Relaxed structures: Fm-3m Pt(111) on Ibam Ba2ZnSb2(010)

15 cells of Pt(111) on 2 of Ba2ZnSb2(010), with [13-4] along [101]; the film is strained by +0.2% and −0.4% in the plane and +0.3% along its normal. The learned potential PET-MAD placed the film on the substrate, for up to three pairs of terminations. DFT then relaxed up to 6 Å on each side of the interface, with the rest of the substrate held and the rest of the film rigid, and the same atoms of each slab alone.

The interface (Ba32Pt90Sb32Zn16), relaxed in r2SCAN+rVV10:
170
Lattice="6.9684 7.2047 0 -6.9684 7.2047 0 0 0 51.84" pbc="T T F"
Ba 0.003 5.69 6.531
Ba -3.479 8.738 6.532
Ba 3.49 8.738 6.532
Ba 0.003 12.895 6.531
Sb 0.005 2.134 6.877
Sb -3.48 5.096 6.877
Sb 3.488 5.096 6.877
Sb 0.005 9.339 6.877
Zn -1.739 3.614 8.449
Zn 1.747 3.612 8.448
Zn -1.739 10.819 8.449
Zn 1.747 10.817 8.448
Sb 0.005 5.089 9.967
Sb -3.478 9.333 9.966
Sb 3.49 9.333 9.966
Sb 0.005 12.294 9.967
Ba 0.007 1.453 10.376
Ba -3.482 5.762 10.379
Ba 3.486 5.762 10.379
Ba 0.007 8.658 10.376
Ba 0 5.066 13.547
Ba -3.484 9.344 13.547
Ba 3.484 9.344 13.547
Ba 0 12.271 13.547
Sb 0 1.48 13.921
Sb -3.484 5.725 13.921
Sb 3.484 5.725 13.921
Sb 0 8.684 13.921
Zn -5.226 7.205 15.486
Zn -1.742 7.205 15.486
Zn 1.742 7.205 15.486
Zn 5.226 7.205 15.486
Sb 0 5.725 17.051
Sb -3.484 8.684 17.051
Sb 3.484 8.684 17.051
Sb 0 12.93 17.051
Ba 0 2.139 17.425
Ba -3.484 5.066 17.425
Ba 3.484 5.066 17.425
Ba 0 9.344 17.425
Ba 0 5.741 20.634
Ba -3.484 8.668 20.634
Ba 3.484 8.668 20.634
Ba 0 12.946 20.634
Sb 0 2.123 21.008
Sb -3.484 5.082 21.008
Sb 3.484 5.082 21.008
Sb 0 9.328 21.008
Zn -1.742 3.602 22.573
Zn 1.742 3.602 22.573
Zn -1.742 10.807 22.573
Zn 1.742 10.807 22.573
Sb 0 5.082 24.138
Sb -3.484 9.327 24.138
Sb 3.484 9.328 24.138
Sb 0 12.287 24.138
Ba 0 1.464 24.512
Ba -3.484 5.741 24.512
Ba 3.484 5.741 24.512
Ba 0 8.668 24.512
Ba -0.007 5.127 27.743
Ba -3.5 9.282 27.705
Ba 3.491 9.271 27.716
Ba -0.003 12.265 27.667
Sb -0.003 1.43 28.013
Sb -3.502 5.731 28.036
Sb 3.489 5.73 28.047
Sb -0.005 8.631 28.08
Zn 5.289 7.145 29.719
Zn -5.282 7.157 29.71
Zn -1.809 7.217 29.783
Zn 1.777 7.208 29.801
Ba -0.007 2.382 31.327
Ba -3.476 4.823 31.347
Ba 3.462 4.832 31.361
Ba -0.006 9.539 31.393
Sb -0.023 5.991 31.524
Sb -3.585 8.487 31.488
Sb 3.577 8.47 31.47
Sb 0.011 13.036 31.573
Pt -1.304 7.147 33.839
Pt -6.903 7.193 33.834
Pt -4.076 7.155 33.781
Pt 4.206 7.17 33.774
Pt -2.682 9.586 33.809
Pt 2.818 9.593 33.816
Pt -1.324 11.968 33.836
Pt 0.076 4.705 33.879
Pt 1.449 7.152 33.877
Pt 1.445 11.964 33.857
Pt -1.362 2.352 34.013
Pt 1.501 2.35 33.978
Pt -2.683 4.745 34.118
Pt 2.828 4.748 34.143
Pt 0.071 9.553 34.192
Pt 0.075 3.157 36.243
Pt -4.131 5.605 36.211
Pt 4.27 5.606 36.221
Pt -5.52 7.926 36.194
Pt -2.695 7.938 36.173
Pt 2.839 7.944 36.192
Pt 5.655 7.926 36.202
Pt -1.387 10.389 36.249
Pt 0.066 12.742 36.217
Pt -2.728 3.128 36.292
Pt 2.863 3.115 36.29
Pt -1.302 5.56 36.288
Pt 1.441 5.562 36.297
Pt 0.067 7.93 36.3
Pt 1.519 10.389 36.258
Pt 0.071 1.543 38.487
Pt 1.456 3.95 38.511
Pt -1.315 3.952 38.512
Pt -5.513 6.356 38.482
Pt -2.728 6.367 38.5
Pt 0.067 6.37 38.519
Pt 2.865 6.368 38.508
Pt 5.65 6.359 38.484
Pt -4.116 8.745 38.477
Pt -1.347 8.771 38.498
Pt 1.48 8.772 38.503
Pt 4.254 8.751 38.48
Pt -2.724 11.175 38.498
Pt 0.065 11.158 38.49
Pt 2.86 11.177 38.498
Pt -1.325 2.365 40.738
Pt 1.463 2.365 40.738
Pt -2.718 4.766 40.738
Pt 0.069 4.766 40.738
Pt 2.856 4.766 40.738
Pt -6.899 7.168 40.738
Pt -4.112 7.168 40.738
Pt -1.325 7.168 40.738
Pt 1.463 7.168 40.738
Pt 4.25 7.168 40.738
Pt -2.718 9.57 40.738
Pt 0.069 9.57 40.738
Pt 2.856 9.57 40.738
Pt -1.325 11.971 40.738
Pt 1.463 11.971 40.738
Pt -2.715 3.163 42.993
Pt 0.072 3.163 42.993
Pt 2.859 3.163 42.993
Pt -4.109 5.565 42.993
Pt -1.322 5.565 42.993
Pt 1.465 5.565 42.993
Pt 4.253 5.565 42.993
Pt -5.503 7.966 42.993
Pt -2.716 7.966 42.993
Pt 0.072 7.966 42.993
Pt 2.859 7.966 42.993
Pt 5.647 7.966 42.993
Pt -1.322 10.368 42.993
Pt 1.465 10.368 42.993
Pt 0.072 12.77 42.993
Pt 0.074 1.563 45.287
Pt -1.32 3.965 45.287
Pt 1.468 3.965 45.287
Pt -5.501 6.366 45.287
Pt -2.713 6.366 45.287
Pt 0.074 6.366 45.287
Pt 2.861 6.367 45.287
Pt 5.649 6.367 45.287
Pt -4.107 8.768 45.287
Pt -1.32 8.768 45.287
Pt 1.468 8.768 45.287
Pt 4.255 8.768 45.287
Pt -2.713 11.17 45.287
Pt 0.074 11.17 45.287
Pt 2.861 11.17 45.287

The strained slab of Fm-3m Pt(111) alone (Pt90), relaxed in r2SCAN+rVV10:
90
Lattice="6.9684 7.2047 0 -6.9684 7.2047 0 0 0 25.6" pbc="T T F"
Pt -1.316 2.35 7.17
Pt 1.471 2.35 7.17
Pt -2.71 4.751 7.17
Pt 0.077 4.751 7.17
Pt 2.864 4.752 7.17
Pt -6.891 7.153 7.17
Pt -4.104 7.153 7.17
Pt -1.316 7.153 7.17
Pt 1.471 7.153 7.17
Pt 4.258 7.153 7.17
Pt -2.71 9.555 7.17
Pt 0.077 9.555 7.17
Pt 2.864 9.555 7.17
Pt -1.317 11.956 7.17
Pt 1.471 11.956 7.17
Pt -2.711 3.136 9.45
Pt 0.077 3.136 9.45
Pt 2.864 3.136 9.45
Pt -4.104 5.537 9.45
Pt -1.317 5.537 9.45
Pt 1.47 5.537 9.45
Pt 4.258 5.537 9.45
Pt -5.498 7.939 9.45
Pt -2.711 7.939 9.45
Pt 0.077 7.939 9.45
Pt 2.864 7.939 9.45
Pt 5.651 7.939 9.45
Pt -1.317 10.34 9.45
Pt 1.47 10.34 9.45
Pt 0.077 12.742 9.45
Pt 0.077 1.541 11.688
Pt -1.317 3.943 11.688
Pt 1.471 3.943 11.688
Pt -5.498 6.344 11.688
Pt -2.71 6.344 11.688
Pt 0.077 6.344 11.688
Pt 2.864 6.344 11.688
Pt 5.652 6.344 11.688
Pt -4.104 8.746 11.688
Pt -1.317 8.746 11.688
Pt 1.47 8.746 11.688
Pt 4.258 8.746 11.688
Pt -2.71 11.147 11.688
Pt 0.077 11.148 11.688
Pt 2.864 11.148 11.688
Pt -1.315 2.337 13.926
Pt 1.472 2.337 13.926
Pt -2.709 4.739 13.926
Pt 0.078 4.739 13.926
Pt 2.866 4.739 13.926
Pt -6.89 7.14 13.926
Pt -4.103 7.14 13.926
Pt -1.315 7.14 13.926
Pt 1.472 7.14 13.926
Pt 4.259 7.14 13.926
Pt -2.709 9.542 13.926
Pt 0.078 9.542 13.926
Pt 2.866 9.542 13.926
Pt -1.315 11.943 13.926
Pt 1.472 11.943 13.926
Pt -2.706 3.135 16.18
Pt 0.081 3.135 16.18
Pt 2.868 3.135 16.18
Pt -4.1 5.537 16.18
Pt -1.312 5.537 16.18
Pt 1.475 5.537 16.18
Pt 4.262 5.537 16.18
Pt -5.494 7.939 16.18
Pt -2.706 7.939 16.18
Pt 0.081 7.939 16.18
Pt 2.868 7.939 16.18
Pt 5.656 7.939 16.18
Pt -1.312 10.34 16.18
Pt 1.475 10.34 16.18
Pt 0.081 12.742 16.18
Pt 0.083 1.535 18.475
Pt -1.31 3.937 18.475
Pt 1.477 3.937 18.475
Pt -5.491 6.339 18.475
Pt -2.704 6.339 18.475
Pt 0.083 6.339 18.475
Pt 2.871 6.339 18.475
Pt 5.658 6.339 18.475
Pt -4.098 8.74 18.475
Pt -1.311 8.74 18.475
Pt 1.477 8.74 18.475
Pt 4.264 8.74 18.475
Pt -2.704 11.142 18.475
Pt 0.083 11.142 18.475
Pt 2.87 11.142 18.475
